Relaxed surfaces of Sc5Pd4Si6 (Immm)

Miller indices refer to the conventional cell with roughly a = 4.0 Å, b = 9.5 Å, c = 13.2 Å. A slab's termination, or an adsorbate's site, needn't be the most stable one. Unless it was free, the lattice is the bulk crystal's, which may come from another functional.

A (011) slab (8 Pd, 10 Sc and 12 Si atoms), relaxed in r2SCAN+rVV10 with the first 11 atoms held:
30
Lattice="3.9729 0 0 1.9865 8.1008 0 0 0 28.9321" pbc="T T F"
Pd 1.986 0.358 12.293
Si 1.986 2.931 12.875
Sc 3.973 5.18 13.05
Si 1.986 7.43 13.224
Pd 3.973 1.902 13.807
Si 1.986 6.065 15.126
Sc 3.973 8.093 15.14
Sc 1.986 3.369 15.573
Si 3.973 1.476 16.206
Pd 3.973 5.511 16.398
Pd 1.986 7.439 17.377
Sc 1.986 5.414 7.498
Si 3.973 3.583 7.566
Sc 3.973 0.873 7.993
Si 3.973 7.019 8.384
Pd 1.986 2.935 8.805
Pd 3.973 4.911 9.75
Si 1.986 0.757 9.883
Sc 1.986 6.992 10.518
Sc 3.973 2.262 10.958
Si 1.986 4.322 11.003
Si 3.973 3.373 17.588
Sc 1.986 1.465 18.17
Sc 1.986 4.871 18.644
Si 3.973 6.873 18.656
Pd 3.973 2.857 20.011
Sc 1.986 7.885 20.494
Si 3.973 5.658 20.702
Si 1.986 1.891 20.887
Pd 1.986 4.461 21.229

A (123) slab (20 Pd, 25 Sc and 30 Si atoms), relaxed in r2SCAN+rVV10:
75
Lattice="8.3408 0 0 -3.4597 11.8511 0 0 0 26.4359" pbc="T T F"
Si 0.107 7.62 7.448
Si 5.611 3.223 7.49
Sc -0.773 4.995 7.811
Si 4.16 11.398 7.798
Sc 5.13 0.438 7.889
Pd -0.289 9.853 8.236
Pd 7.506 1.906 8.267
Pd -2.195 7.692 8.349
Pd 1.595 3.755 8.541
Sc 4.222 5.404 8.537
Sc 2.859 8.959 8.521
Si 1.61 6.215 8.572
Sc 1.716 0.724 8.702
Si 3.702 2.624 8.699
Si -2.768 9.941 8.86
Si 6.459 6.065 10.033
Si 1.138 10.652 9.964
Si 0.238 2.539 10.274
Sc 5.946 3.308 10.318
Sc 0.051 7.978 10.277
Pd 4.059 1.035 10.645
Pd 0.162 4.937 10.664
Pd 2.524 6.688 10.819
Pd -1.38 10.657 10.777
Sc 3.8 11.731 10.818
Sc 2.692 3.655 11.13
Sc 5.078 8.324 11.082
Si 2.459 9.115 11.224
Si 4.599 5.549 11.344
Si 1.577 1.058 11.497
Si 5.523 1.683 12.466
Si -0.959 9.054 12.56
Si 1.194 5.502 12.741
Sc -1.434 6.284 12.801
Sc 0.938 10.953 12.778
Pd 5.006 3.946 13.14
Pd 1.113 7.905 13.089
Sc -0.15 2.849 13.218
Pd 3.035 1.752 13.295
Pd 3.468 9.643 13.347
Sc -2.326 11.265 13.634
Si 6.847 0.195 13.695
Sc 3.643 6.595 13.658
Si 5.54 8.495 13.875
Si 2.518 4.014 13.969
Si 6.463 4.639 14.938
Si 3.441 0.148 15.091
Si 2.122 8.434 15.212
Sc 5.348 2.043 15.306
Sc -0.497 9.224 15.354
Sc 0.781 5.817 15.618
Pd 2.057 10.86 15.617
Pd 5.961 6.892 15.659
Pd 7.878 0.761 15.772
Pd 3.982 4.663 15.791
Sc 2.094 2.389 16.118
Si -0.538 3.158 16.162
Sc 4.53 9.57 16.159
Si -1.878 11.484 16.403
Si 3.443 6.896 16.472
Si -0.992 7.607 17.576
Si 4.338 3.074 17.737
Sc 6.324 4.973 17.734
Sc 3.818 0.293 17.899
Pd 6.446 1.942 17.895
Sc 1.722 8.59 17.914
Si 2.971 11.334 17.864
Pd -1.565 9.856 18.087
Pd 0.535 3.791 18.169
Pd 4.869 7.695 18.2
Sc 2.91 5.26 18.547
Sc 0.473 0.702 18.625
Si 0.42 6.15 18.638
Si 2.429 2.474 18.946
Si 4.474 9.929 18.988

A (012) slab (16 Pd, 20 Sc and 24 Si atoms), relaxed in r2SCAN+rVV10:
60
Lattice="3.9729 0 0 0 23.0291 0 0 0 24.9165" pbc="T T F"
Si 1.986 3.071 7.327
Sc 0 5.036 7.52
Si 1.986 13.667 7.632
Pd 1.986 0.708 8.136
Si 0 7.908 8.144
Pd 0 12.384 8.074
Sc 1.986 9.778 8.334
Sc 1.986 20.739 8.383
Sc 0 15.38 8.594
Si 0 22.621 8.802
Pd 1.986 6.838 8.965
Pd 0 18.69 9.081
Si 1.986 17.38 9.154
Sc 0 2.397 9.251
Si 1.986 4.384 9.303
Si 0 10.73 9.908
Sc 1.986 12.753 10.132
Si 0 20.865 10.346
Pd 0 8.312 10.539
Si 1.986 15.491 10.682
Sc 0 5.441 10.853
Pd 1.986 19.628 10.915
Sc 1.986 22.915 11.145
Sc 0 17.377 11.432
Pd 1.986 3.247 11.477
Si 1.986 7.364 11.571
Pd 0 14.486 11.688
Sc 1.986 10.062 11.847
Si 0 12.043 11.917
Si 0 1.967 12.003
Si 1.986 5.438 12.913
Si 1.986 18.391 13
Sc 0 20.372 13.07
Pd 1.986 15.948 13.229
Si 0 0.042 13.346
Pd 0 4.158 13.439
Sc 1.986 13.058 13.484
Sc 0 7.52 13.772
Pd 0 10.806 14.001
Sc 1.986 1.965 14.064
Si 0 14.943 14.234
Pd 1.986 22.123 14.377
Si 1.986 9.569 14.571
Sc 0 17.682 14.785
Si 1.986 19.705 15.008
Si 0 3.022 15.613
Sc 1.986 5.009 15.665
Pd 1.986 11.744 15.836
Si 0 13.054 15.763
Pd 0 0.567 15.951
Si 1.986 7.814 16.114
Sc 1.986 15.054 16.322
Sc 0 9.695 16.533
Sc 0 20.657 16.582
Pd 0 6.697 16.78
Pd 1.986 18.05 16.842
Si 1.986 22.526 16.772
Si 0 16.767 17.285
Sc 1.986 2.37 17.397
Si 0 4.334 17.59

A (013) slab (24 Pd, 30 Sc and 36 Si atoms), relaxed in r2SCAN+rVV10:
90
Lattice="3.9729 0 0 0 31.253 0 0 0 26.8372" pbc="T T F"
Sc 0 0.232 7.879
Si 1.986 10.865 8.235
Si 0 26.486 8.241
Sc 1.986 5.421 8.273
Sc 0 21.077 8.281
Si 1.986 1.987 8.435
Pd 0 3.289 8.615
Pd 1.986 8.41 8.591
Pd 1.986 18.919 8.65
Pd 0 24.041 8.604
Sc 0 12.775 8.737
Si 0 17.633 8.676
Sc 1.986 28.371 8.74
Si 1.986 22.84 9.034
Si 0 7.216 9.06
Si 0 15.417 9.667
Si 1.986 30.988 9.652
Sc 0 9.866 10.016
Sc 1.986 25.498 10.031
Si 0 5.199 10.213
Si 1.986 20.851 10.246
Si 1.986 11.806 10.407
Si 0 27.43 10.425
Pd 1.986 14.257 10.494
Pd 0 29.875 10.532
Pd 1.986 3.876 10.562
Pd 0 19.517 10.557
Sc 0 1.548 10.712
Sc 1.986 17.12 10.69
Sc 1.986 7.083 11.429
Sc 0 22.681 11.465
Sc 0 12.571 12.134
Sc 1.986 28.207 12.151
Pd 0 15.462 12.309
Pd 1.986 31.096 12.293
Si 1.986 2.277 12.363
Pd 1.986 10.312 12.368
Si 0 17.906 12.362
Pd 0 25.922 12.365
Si 0 8.954 12.651
Si 1.986 24.568 12.675
Sc 0 4.239 12.776
Sc 1.986 19.871 12.781
Si 1.986 14.346 13.128
Si 0 29.969 13.17
Si 0 6.826 13.667
Si 1.986 22.449 13.709
Sc 0 1.303 14.061
Sc 1.986 16.925 14.056
Si 1.986 12.228 14.162
Si 0 27.842 14.186
Si 1.986 3.265 14.474
Pd 1.986 5.7 14.545
Pd 0 10.874 14.472
Si 0 18.89 14.475
Pd 0 21.333 14.529
Pd 1.986 26.483 14.469
Sc 1.986 8.588 14.686
Sc 0 24.224 14.703
Sc 0 14.115 15.372
Sc 1.986 29.712 15.408
Sc 0 3.994 16.125
Sc 1.986 19.676 16.147
Pd 1.986 1.666 16.275
Pd 0 6.921 16.305
Pd 0 17.278 16.28
Pd 1.986 22.538 16.343
Si 0 9.365 16.412
Si 1.986 24.989 16.43
Si 0 0.344 16.624
Si 1.986 15.944 16.591
Sc 1.986 11.297 16.806
Sc 0 26.929 16.821
Si 1.986 5.808 17.185
Si 0 21.379 17.17
Si 1.986 13.956 17.803
Si 0 29.579 17.777
Sc 1.986 8.424 18.098
Sc 0 24.021 18.1
Pd 0 2.253 18.223
Pd 0 12.754 18.233
Pd 1.986 17.876 18.187
Si 0 19.162 18.162
Pd 1.986 28.385 18.246
Si 1.986 3.555 18.402
Sc 1.986 0.121 18.564
Si 0 10.309 18.596
Sc 0 15.718 18.556
Si 1.986 25.93 18.602
Sc 0 5.31 18.958

A (103) slab (16 Pd, 20 Sc and 24 Si atoms), relaxed in r2SCAN+rVV10 with the first 22 atoms held:
60
Lattice="9.4489 0 0 -4.7245 8.8779 0 0 0 26.5018" pbc="T T F"
Si 4.724 1.801 11.179
Pd -2.527 6.981 11.848
Pd 2.527 6.981 11.848
Pd 2.527 1.02 11.886
Pd 6.922 1.02 11.886
Sc 3.106 4 11.867
Sc 6.343 4 11.867
Si 4.724 6.199 12.556
Sc 0 0.01 12.801
Si -1.171 2.57 13.162
Si 1.171 2.57 13.162
Sc 0 5.334 13.34
Si -1.171 8.097 13.517
Si 1.171 8.097 13.517
Sc 4.724 1.78 13.878
Si 4.724 4.468 14.123
Pd 2.197 0.77 14.793
Pd 7.252 0.77 14.793
Pd 2.527 3.687 14.831
Pd 6.922 3.687 14.831
Sc -3.106 6.667 14.812
Sc 3.106 6.667 14.812
Si -1.144 2.875 7.696
Si 1.144 2.875 7.696
Sc 0 0.457 7.877
Si 0 8.261 8.048
Sc 0 5.482 8.061
Sc 3.096 1.386 8.89
Sc 6.353 1.386 8.89
Pd 2.497 4.305 9.014
Pd 6.952 4.305 9.014
Pd -2.085 7.282 8.992
Pd 2.085 7.282 8.992
Si 4.724 3.563 9.535
Sc 4.724 6.243 9.814
Si -3.524 8.771 10.225
Si 3.524 8.771 10.225
Sc 0 2.69 10.518
Si -1.169 5.435 10.586
Si 1.169 5.435 10.586
Sc 0 8.004 10.862
Si 4.724 8.806 15.545
Sc 0 2.628 15.824
Si -1.162 5.222 16.059
Si 1.162 5.222 16.059
Sc 0 8.009 16.17
Si 3.534 1.898 16.499
Si 5.915 1.898 16.499
Sc 4.724 4.388 16.909
Si 4.724 7.088 17.186
Pd 2.027 3.412 17.609
Pd 7.422 3.412 17.609
Pd -2.509 6.323 17.626
Pd 2.509 6.323 17.626
Sc 1.62 0.419 17.814
Sc 7.829 0.419 17.814
Si 0 2.441 18.638
Sc 0 5.199 18.631
Si -1.117 7.785 18.838
Si 1.117 7.785 18.838

A (103) slab (32 Pd, 40 Sc and 48 Si atoms), relaxed in r2SCAN+rVV10:
120
Lattice="10.0567 0 0 -1.1789 16.6827 0 0 0 26.6792" pbc="T T F"
Si 0.819 14.33 7.702
Si 1.886 16.345 7.692
Si 6.478 5.986 7.851
Si 7.535 7.959 7.861
Sc -0.788 16.477 7.89
Si 1.65 4.424 8.045
Si 6.12 12.845 8.044
Sc 9.283 5.746 8.053
Sc 3.658 14.128 8.071
Sc 4.191 4.954 8.846
Sc 7.121 10.44 8.848
Sc 2.677 2.064 8.887
Sc 8.662 13.3 8.89
Pd 4.969 0.166 9.011
Pd -0.171 3.044 8.997
Pd 7.107 4.053 9.031
Pd 1.466 12.48 9.032
Pd 6.241 15.118 9.009
Pd 1.752 6.7 9.063
Pd -0.575 8.512 9.056
Pd 4.291 11.499 9.07
Si 5.378 2.478 9.485
Si -0.218 10.833 9.491
Sc 7.741 1.227 9.807
Sc 2.156 9.561 9.768
Si 0.478 1.1 10.248
Si 3.795 7.341 10.171
Si 4.91 9.445 10.176
Si 8.227 15.666 10.248
Sc 6.805 7.084 10.531
Sc 1.198 15.416 10.536
Si 8.708 4.728 10.598
Si -0.259 6.793 10.616
Si 3.077 13.116 10.623
Si 4.18 15.168 10.607
Sc 1.476 4.554 10.842
Sc 5.914 12.916 10.854
Si 3.867 3.298 11.117
Si 8.308 11.63 11.13
Sc 4.987 0.87 11.86
Pd 2.101 1.762 11.893
Pd 9.413 2.817 11.875
Sc 6.512 3.719 11.86
Pd 4.148 5.622 11.873
Pd 1.746 7.301 11.864
Sc -0.622 9.198 11.867
Pd 6.533 10.107 11.873
Pd 3.791 11.167 11.863
Sc 0.893 12.06 11.867
Pd 8.585 13.952 11.893
Pd 6.171 15.64 11.874
Si 2.068 9.604 12.542
Si 7.685 1.26 12.552
Sc 4.447 8.342 12.797
Sc 8.876 16.678 12.835
Si 6.137 6.112 13.188
Si 7.239 8.19 13.2
Si 0.511 14.443 13.205
Si 1.621 16.52 13.194
Sc 9.127 5.839 13.302
Sc 3.55 14.174 13.378
Si 0.999 3.493 13.485
Si 2.109 5.569 13.474
Si 5.438 11.823 13.479
Si 6.54 13.901 13.492
Sc 3.801 3.335 13.844
Sc 8.23 11.671 13.883
Si 6.171 2.07 14.127
Si 0.552 10.408 14.138
Pd 4.443 0.513 14.804
Pd 1.698 1.568 14.786
Sc 8.869 2.46 14.82
Pd 6.506 4.373 14.805
Pd 4.092 6.06 14.786
Sc 1.727 7.953 14.812
Pd 8.886 8.846 14.817
Pd 6.144 9.906 14.806
Sc 3.242 10.815 14.812
Pd 0.874 12.712 14.816
Pd 8.529 14.391 14.807
Sc 6.165 16.293 14.82
Si 4.369 8.382 15.549
Si 9.989 0.032 15.562
Sc 6.763 7.097 15.825
Sc 1.144 15.458 15.838
Sc 1.422 4.596 16.143
Si 8.497 4.845 16.072
Si -0.456 6.897 16.056
Sc 5.872 12.928 16.148
Si 2.879 13.22 16.063
Si 3.969 15.285 16.081
Si 3.321 2.23 16.431
Si 4.45 4.347 16.431
Si 7.767 10.568 16.504
Si 8.882 12.672 16.508
Sc 6.115 2.103 16.872
Sc 0.465 10.451 16.911
Si 8.478 0.852 17.194
Si 2.839 9.18 17.188
Pd 1.154 7.533 17.648
Pd 8.386 8.513 17.609
Pd 3.195 11.501 17.623
Pd 0.869 13.313 17.616
Pd 5.57 15.96 17.648
Pd 3.97 0.286 17.683
Pd 8.886 3.164 17.669
Pd 6.436 4.895 17.67
Sc 1.123 1.266 17.792
Sc 4.015 6.713 17.789
Sc 5.556 9.573 17.831
Sc 8.486 15.059 17.833
Sc 9.019 5.885 18.609
Si 6.557 7.167 18.635
Sc 3.394 14.267 18.626
Si 0.971 15.589 18.634
Sc 3.409 3.536 18.79
Si 5.142 12.054 18.818
Si 6.199 14.027 18.828
Si 0.734 3.667 18.987
Si 1.801 5.683 18.977
